Relaxed crystal structures

TlBa2UO6 (Fm-3m), no spin, relaxed in r2SCAN+U:
{"group": "Fm-3m", "cell": {"a": 8.853}, "sites": [["Ba", "8c", 0.25, 0.25, 0.25], ["Tl", "4a", 0, 0, 0], ["U", "4b", 0.5, 0.5, 0.5], ["O", "24e", 0.2654, 0, 0]]}

Ba2AgUO6 (I4/mmm), relaxed in r2SCAN+U:
{"group": "I4/mmm", "cell": {"a": 5.984, "c": 8.985}, "sites": [["Ag", "2a", 0, 0, 0], ["Ba", "4d", 0, 0.5, 0.25], ["U", "2b", 0, 0, 0.5], ["O", "4e", 0, 0, 0.2756], ["O", "8h", 0.2528, 0.2528, 0]]}

BaMn2UO6 (Fm-3m), relaxed in r2SCAN+U:
{"group": "Fm-3m", "cell": {"a": 8.977}, "sites": [["Mn", "8c", 0.25, 0.25, 0.25], ["Ba", "4a", 0, 0, 0], ["U", "4b", 0.5, 0.5, 0.5], ["O", "24e", 0.2715, 0, 0]]}
